Relaxed structures from a DFT study of these cases:
- interstitial H in IrSi (Pnma)
- a neutral Ir vacancy in IrSi (Pnma)
- H trapped at a vacancy of Ir in IrSi (Pnma)
- a neutral Si vacancy in IrSi (Pnma)
- H trapped at a vacancy of Si in IrSi (Pnma)
- H migration by the interstitial mechanism in IrSi (Pnma)

They can include metastable forms, forms that only their symmetry keeps from distorting, and reference structures, such as a clean host or a free molecule. Many lattices were held, and may come from another functional. Learned potentials proposed many of the starting structures, and made any amorphous part.

A supercell (1 H, 48 Ir and 48 Si atoms), relaxed in r2SCAN:
97
Lattice="0 9.7849 6.2728 0 -9.7849 6.2728 11.097 0 6.2728" pbc="T T T"
Ir 0.012 0.861 1.295
Si 1.004 -2.447 3.53
Si 1.01 0.813 3.523
Si 1.034 4.032 3.503
Ir 2.767 -4.08 4.411
Ir 2.767 -0.813 4.411
Ir 2.771 2.437 4.414
Ir 5.545 -0.817 4.985
Ir 5.539 2.444 4.987
H 0.018 7.341 5.032
Si 3.791 -5.701 5.868
Si 3.786 -2.446 5.861
Si 3.791 0.809 5.868
Si 9.314 0.846 5.898
Si 3.788 4.068 5.872
Si 1.776 -7.332 6.654
Si 1.77 -4.079 6.665
Si 1.77 -0.813 6.665
Si 7.308 -0.801 6.688
Si 1.777 2.44 6.654
Si 7.309 2.461 6.677
Si 1.772 5.68 6.681
Ir 0.017 -5.723 7.552
Ir 5.561 -5.71 7.562
Ir 0.005 -2.445 7.594
Ir 5.557 -2.446 7.561
Ir 0.017 0.832 7.552
Ir 5.561 0.818 7.562
Ir 0.012 4.033 7.568
Ir 5.563 4.083 7.559
Ir 2.792 -8.946 8.116
Ir 2.795 -5.711 8.108
Ir 2.79 -2.446 8.103
Ir 8.322 -2.447 8.132
Ir 2.796 0.82 8.108
Ir 8.33 0.836 8.13
Ir 2.792 4.054 8.116
Ir 8.335 4.09 8.13
Ir 2.761 7.337 8.104
Si 4.553 -7.341 9.011
Si 4.543 -4.077 9.009
Si 10.087 -4.092 8.996
Si 4.543 -0.816 9.009
Si 10.089 -0.803 8.993
Si 4.554 2.449 9.011
Si 10.079 2.456 9.024
Si 4.54 5.711 9.008
Si 4.539 8.967 9.008
Si 6.553 -8.971 9.808
Si 6.552 -5.705 9.812
Si 1.053 -2.446 9.803
Si 6.552 -2.446 9.811
Si 6.552 0.813 9.812
Si 1.036 0.862 9.776
Si 1.01 4.08 9.797
Si 6.553 4.078 9.808
Si 6.567 7.339 9.812
Ir 8.306 -7.329 10.704
Ir 2.763 -4.09 10.693
Ir 8.315 -4.076 10.698
Ir 2.763 -0.803 10.693
Ir 8.316 -0.816 10.697
Ir 8.306 2.436 10.704
Ir 2.772 2.457 10.687
Ir 8.325 5.683 10.714
Ir 8.325 8.994 10.714
Ir 11.087 -7.329 11.255
Ir 5.536 -4.076 11.257
Ir 11.091 -4.079 11.255
Ir 5.536 -0.816 11.257
Ir 11.091 -0.814 11.255
Ir 5.539 2.449 11.26
Ir 11.087 2.437 11.255
Ir 11.091 5.567 11.272
Ir 5.545 5.709 11.258
Si 3.77 -2.446 12.137
Si 3.787 0.824 12.145
Si 9.327 -5.7 12.152
Si 9.336 -2.446 12.151
Si 9.327 0.808 12.152
Si 9.315 4.046 12.17
Si 9.249 7.338 12.172
Si 7.312 -4.07 12.943
Si 7.312 -0.822 12.942
Si 7.309 2.432 12.95
Si 1.772 -0.789 12.955
Si 7.308 5.693 12.961
Ir 5.547 -2.446 13.833
Ir 5.563 0.81 13.831
Ir 11.084 7.334 13.82
Ir 8.331 -2.446 14.401
Ir 8.335 0.802 14.402
Ir 8.33 4.056 14.403
Si 10.094 -4.095 15.288
Si 10.094 -0.796 15.288
Si 10.079 2.437 15.298
Ir 11.092 -0.671 17.545

A supercell (1 H, 48 Ir and 48 Si atoms), relaxed in r2SCAN:
97
Lattice="0 9.7849 6.2728 0 -9.7849 6.2728 11.097 0 6.2728" pbc="T T T"
Ir 0.007 0.815 1.298
Si 1.015 4.09 3.524
Si 1.011 -2.459 3.556
Si 1.011 0.829 3.556
Ir 2.766 -4.1 4.415
Ir 2.78 -0.815 4.425
Ir 2.766 2.47 4.415
Ir 0.021 -0.815 5.016
Ir 5.546 -0.815 4.981
Ir 5.537 2.445 4.982
Si 3.784 -5.72 5.871
Si 3.79 -2.466 5.86
Si 3.79 0.836 5.86
Si 9.333 0.811 5.879
Si 3.784 4.09 5.871
Si 1.773 -4.106 6.649
Si 1.773 2.476 6.65
Si 1.771 -7.347 6.668
Si 1.871 -0.815 6.673
Si 7.311 -0.815 6.672
Si 7.309 2.435 6.677
Si 1.771 5.717 6.667
Ir 0.013 -5.724 7.565
Ir 5.558 -5.702 7.557
Ir 5.552 -2.446 7.562
Ir 5.552 0.817 7.561
Ir 0.013 4.096 7.565
Ir 5.558 4.073 7.558
Ir 0.007 7.34 7.571
Ir 2.781 -8.971 8.124
Ir 2.791 -5.713 8.116
Ir 2.772 -2.489 8.109
Ir 8.33 -2.437 8.135
Ir 8.33 0.807 8.134
Ir 2.772 0.859 8.109
Ir 2.791 4.085 8.116
Ir 8.328 4.068 8.126
Ir 2.781 7.341 8.124
Si 4.544 -7.342 9.004
Si 4.545 -4.077 9.013
Si 10.087 -4.073 9.021
Si 4.535 -0.815 9.007
Si 10.096 -0.815 9.025
Si 4.545 2.447 9.014
Si 10.087 2.443 9.021
Si 4.544 5.712 9.004
Si 4.543 8.97 9.008
Si 6.558 -8.972 9.804
Si 6.542 -5.714 9.801
Si 1.003 -2.454 9.8
Si 6.561 -2.446 9.816
Si 1.003 0.825 9.8
Si 6.561 0.817 9.815
Si 1.015 4.065 9.796
Si 6.543 4.084 9.801
Si 6.559 7.342 9.804
Ir 8.305 -7.34 10.706
Ir 2.763 -4.066 10.692
Ir 8.303 -4.135 10.692
Ir 2.772 -0.814 10.688
Ir 8.346 -0.814 10.724
Ir 2.762 2.436 10.692
Ir 8.303 2.504 10.692
Ir 8.305 5.711 10.706
Ir 8.321 8.971 10.694
Ir 0.001 -0.815 11.241
Ir 11.084 -7.334 11.264
Ir 5.534 -4.082 11.259
Ir 11.084 -4.119 11.254
Ir 5.557 -0.814 11.258
Ir 5.534 2.451 11.259
Ir 11.084 2.489 11.254
Ir 5.537 5.71 11.255
Ir 11.084 5.705 11.264
Si 9.301 -2.502 12.124
Si 3.788 -2.441 12.147
Si 3.788 0.811 12.147
Si 9.301 0.872 12.125
Si 9.328 -5.727 12.167
Si 9.328 4.097 12.167
Si 9.332 7.345 12.152
Si 7.305 -4.094 12.942
Si 1.766 -0.815 12.942
Si 7.306 2.464 12.942
Si 7.334 -0.815 12.957
Si 7.309 5.721 12.95
H 10.879 -0.816 13.229
Ir 11.089 -2.56 13.824
Ir 5.558 -2.442 13.832
Ir 5.558 0.812 13.832
Ir 11.089 0.93 13.825
Ir 8.329 -2.473 14.387
Ir 8.329 0.842 14.387
Ir 8.328 4.088 14.398
Si 10.069 -4.116 15.306
Si 10.091 -0.815 15.26
Si 10.069 2.487 15.306

A supercell (1 H, 47 Ir and 48 Si atoms), relaxed in r2SCAN:
96
Lattice="0 9.7849 6.2728 0 -9.7849 6.2728 11.097 0 6.2728" pbc="T T T"
H 0.978 0.813 2.008
Si 0.989 -2.499 3.495
Si 0.989 4.129 3.495
Si 1.278 0.815 3.878
Ir 2.772 -4.089 4.429
Ir 2.778 -0.994 4.395
Ir 2.778 2.625 4.395
Ir 5.539 -0.845 4.989
Ir 5.539 2.476 4.989
Si 3.767 0.815 5.771
Si 3.79 -5.704 5.893
Si 3.818 -2.502 5.921
Si 3.818 4.132 5.921
Si 9.465 0.815 5.98
Si 1.75 -4.055 6.646
Si 1.749 5.685 6.646
Si 1.754 -7.274 6.686
Si 1.773 -0.844 6.656
Si 7.326 -0.789 6.677
Si 7.326 2.419 6.678
Si 1.773 2.474 6.657
Ir 0.003 -2.411 7.545
Ir 5.599 0.815 7.543
Ir 0.003 4.041 7.545
Ir 5.572 -5.674 7.561
Ir 5.569 -2.43 7.585
Ir 5.568 4.061 7.585
Ir 2.605 -8.97 8.105
Ir 2.79 -5.623 8.118
Ir 2.787 -2.468 8.125
Ir 8.323 -2.436 8.116
Ir 2.786 0.814 8.073
Ir 2.787 4.098 8.125
Ir 8.323 4.067 8.116
Ir 2.79 7.253 8.118
Ir 8.484 0.814 8.184
Si 4.545 -7.288 9.002
Si 4.562 -4.061 9.032
Si 10.077 -4.097 8.996
Si 4.544 -0.802 9.012
Si 10.056 -0.831 8.973
Si 4.544 2.432 9.012
Si 10.055 2.461 8.973
Si 4.562 5.691 9.032
Si 4.545 8.918 9.002
Si 6.503 -8.97 9.811
Si 6.574 -5.707 9.815
Si 1.004 -2.439 9.792
Si 6.561 -2.44 9.826
Si 1.025 0.815 9.798
Si 6.574 0.815 9.811
Si 1.004 4.069 9.793
Si 6.561 4.07 9.826
Si 6.574 7.337 9.816
Ir 8.309 -7.438 10.707
Ir 2.772 -4.066 10.701
Ir 8.32 -4.097 10.7
Ir 2.761 -0.862 10.682
Ir 8.314 -0.842 10.707
Ir 2.761 2.492 10.682
Ir 8.314 2.473 10.707
Ir 8.32 5.725 10.7
Ir 8.309 9.069 10.707
Ir 11.08 -4.109 11.247
Ir 11.094 -0.863 11.186
Ir 11.094 2.494 11.185
Ir 11.08 5.739 11.247
Ir 11.091 -7.367 11.294
Ir 5.557 -4.079 11.273
Ir 5.529 -0.799 11.273
Ir 5.529 2.429 11.273
Ir 5.557 5.708 11.273
Si 9.321 -5.758 12.132
Si 3.729 0.815 12.115
Si 9.311 0.815 12.123
Si 9.321 7.389 12.131
Si 3.79 -2.451 12.165
Si 9.317 -2.466 12.152
Si 9.318 4.096 12.153
Si 7.297 -0.82 12.943
Si 7.297 2.45 12.943
Si 7.336 -4.081 12.952
Si 1.754 -0.881 12.958
Si 7.336 5.712 12.952
Ir 11.094 -5.708 13.82
Ir 5.572 -2.48 13.834
Ir 11.093 0.815 13.797
Ir 11.094 7.338 13.82
Ir 5.44 0.815 13.867
Ir 8.337 -2.425 14.411
Ir 8.276 0.815 14.377
Ir 8.337 4.055 14.411
Si 10.077 -4.058 15.269
Si 10.074 -0.781 15.287
Si 10.074 2.411 15.287
Ir 11.091 -0.788 17.567

A supercell (1 H, 48 Ir and 47 Si atoms), relaxed in r2SCAN:
96
Lattice="0 9.7849 6.2728 0 -9.7849 6.2728 11.097 0 6.2728" pbc="T T T"
Ir 0.007 0.914 1.304
Si 1.023 -2.401 3.524
Si 0.987 0.92 3.549
Ir 2.761 -4.06 4.433
Ir 2.759 -0.766 4.423
Ir 2.753 2.364 4.463
Ir 5.541 -0.8 4.987
Ir 5.548 2.469 4.982
Si 3.737 4.077 5.844
Si 3.787 -5.709 5.861
Si 3.777 -2.427 5.868
Si 3.801 0.824 5.893
Si 9.335 0.793 5.882
Si 1.763 -7.335 6.636
Si 1.764 -4.082 6.638
Si 7.318 2.457 6.648
Si 1.764 -0.841 6.69
Si 7.321 -0.807 6.685
Si 1.753 2.471 6.673
Si 1.752 5.682 6.673
Ir 0.004 -5.71 7.482
Ir 5.549 4.077 7.55
Ir 5.553 -5.707 7.566
Ir 0.007 -2.546 7.577
Ir 5.561 -2.469 7.56
Ir 0.017 0.773 7.57
Ir 5.563 0.823 7.569
Ir 0.008 4.076 7.587
Ir 0.018 7.382 7.571
Ir 2.784 -8.909 8.125
Ir 2.787 -5.71 8.114
Ir 2.784 -2.506 8.125
Ir 8.342 -2.451 8.105
Ir 2.785 0.824 8.122
Ir 8.337 0.866 8.122
Ir 2.775 4.077 8.139
Ir 8.331 4.077 8.105
Ir 2.785 7.328 8.123
H 1.221 -5.711 8.851
Si 4.525 -7.331 9.031
Si 4.523 -4.085 9.032
Si 10.104 -4.055 9.005
Si 4.532 -0.828 9.003
Si 10.094 -0.763 9.001
Si 4.529 2.453 9.01
Si 4.529 5.701 9.011
Si 4.531 8.98 9.003
Si 10.121 2.538 9.072
Si 6.561 -8.964 9.802
Si 6.584 -5.708 9.805
Si 0.987 -2.551 9.822
Si 6.561 -2.453 9.802
Si 1.023 0.769 9.796
Si 6.554 0.815 9.813
Si 0.98 4.076 9.843
Si 6.538 4.077 9.791
Si 6.554 7.338 9.812
Ir 8.324 -7.38 10.686
Ir 2.752 -3.996 10.736
Ir 8.324 -4.035 10.685
Ir 2.759 -0.864 10.697
Ir 8.316 -0.792 10.695
Ir 2.761 2.427 10.704
Ir 8.281 2.469 10.695
Ir 8.281 5.684 10.695
Ir 8.316 8.944 10.695
Ir 11.087 -7.423 11.233
Ir 11.088 -3.994 11.233
Ir 5.548 -4.1 11.254
Ir 5.541 -0.833 11.26
Ir 11.089 -0.784 11.256
Ir 5.524 2.448 11.255
Ir 11.029 2.516 11.32
Ir 11.03 5.637 11.321
Ir 5.524 5.706 11.254
Si 9.339 -5.708 12.09
Si 3.778 0.795 12.141
Si 9.357 0.851 12.135
Si 9.358 7.303 12.135
Si 3.8 -2.455 12.166
Si 9.335 -2.425 12.155
Si 9.331 4.077 12.171
Si 7.318 -4.088 12.92
Si 7.304 2.451 12.947
Si 7.304 5.703 12.945
Si 1.765 -0.791 12.963
Si 7.321 -0.825 12.958
Ir 5.563 -2.455 13.841
Ir 5.561 0.835 13.834
Ir 8.337 -2.498 14.394
Ir 8.341 0.819 14.379
Ir 8.338 4.077 14.397
Si 10.121 -4.171 15.344
Si 10.094 -0.868 15.273
Si 10.103 2.423 15.278
Ir 11.089 -0.847 17.528

A supercell (1 H, 48 Ir and 47 Si atoms), relaxed in r2SCAN:
96
Lattice="0 9.7849 6.2728 0 -9.7849 6.2728 11.097 0 6.2728" pbc="T T T"
Ir 0.007 0.952 1.317
Si 1.025 -2.391 3.501
Si 0.99 0.917 3.567
Ir 2.755 -4.033 4.428
Ir 2.761 -0.801 4.424
Ir 2.74 2.424 4.459
Ir 5.54 -0.812 4.986
Ir 5.542 2.485 4.977
Si 3.783 -5.708 5.833
Si 3.781 -2.433 5.886
Si 3.778 0.83 5.872
Si 9.331 0.796 5.887
Si 3.752 4.079 5.884
Si 1.76 -7.31 6.647
Si 7.317 2.463 6.642
Si 1.764 -4.111 6.652
Si 1.765 -0.856 6.69
Si 7.318 -0.801 6.685
Si 1.754 2.465 6.68
Si 1.754 5.69 6.685
Ir 0.002 -5.709 7.437
Ir 5.578 -5.703 7.537
Ir 0.008 -2.585 7.591
Ir 5.559 -2.474 7.568
Ir 0.015 0.764 7.561
Ir 5.56 0.834 7.554
Ir 0.013 4.075 7.599
Ir 5.549 4.077 7.56
Ir 0.015 7.398 7.563
Ir 2.782 -8.899 8.131
Ir 2.814 -5.717 8.122
Ir 2.781 -2.514 8.134
Ir 8.34 -2.442 8.101
Ir 2.784 0.811 8.109
Ir 8.337 0.877 8.119
Ir 8.334 4.078 8.101
Ir 2.783 7.348 8.11
Ir 2.776 4.074 8.157
Si 4.534 -7.317 9.028
Si 4.527 -4.097 9.028
Si 10.105 -4.046 8.998
Si 4.534 -0.823 8.998
Si 10.092 -0.749 8.996
Si 4.524 2.445 9.012
Si 4.523 5.71 9.011
Si 4.534 8.978 8.999
Si 10.136 2.575 9.08
H 1.942 -5.769 9.605
Si 6.558 -8.964 9.808
Si 6.59 -5.706 9.792
Si 0.991 -2.549 9.839
Si 6.558 -2.451 9.807
Si 1.024 0.761 9.771
Si 6.561 0.813 9.8
Si 6.533 4.078 9.801
Si 6.561 7.342 9.8
Si 0.971 4.077 9.865
Ir 8.32 -7.379 10.682
Ir 2.745 -4.043 10.741
Ir 8.322 -4.035 10.681
Ir 2.761 -0.824 10.696
Ir 8.316 -0.797 10.693
Ir 2.755 2.4 10.701
Ir 8.282 2.476 10.692
Ir 8.284 5.68 10.692
Ir 8.316 8.95 10.691
Ir 11.084 -7.461 11.225
Ir 5.543 -4.114 11.25
Ir 11.087 -3.956 11.226
Ir 5.54 -0.818 11.259
Ir 11.087 -0.804 11.26
Ir 5.525 2.427 11.253
Ir 11.028 2.521 11.328
Ir 11.029 5.637 11.331
Ir 5.525 5.729 11.251
Si 9.357 -5.707 12.079
Si 3.779 -2.455 12.145
Si 9.354 0.85 12.128
Si 9.355 7.307 12.129
Si 9.332 -2.428 12.161
Si 3.784 0.803 12.159
Si 9.332 4.078 12.177
Si 7.317 -4.093 12.914
Si 7.312 2.447 12.944
Si 7.311 5.71 12.943
Si 1.765 -0.773 12.961
Si 7.32 -0.83 12.958
Ir 5.56 -2.464 13.827
Ir 5.56 0.841 13.842
Ir 8.338 -2.509 14.391
Ir 8.34 0.812 14.374
Ir 8.345 4.079 14.396
Si 10.094 -0.881 15.266
Si 10.101 2.417 15.272
Si 10.137 -4.207 15.354
Ir 11.088 -0.826 17.53
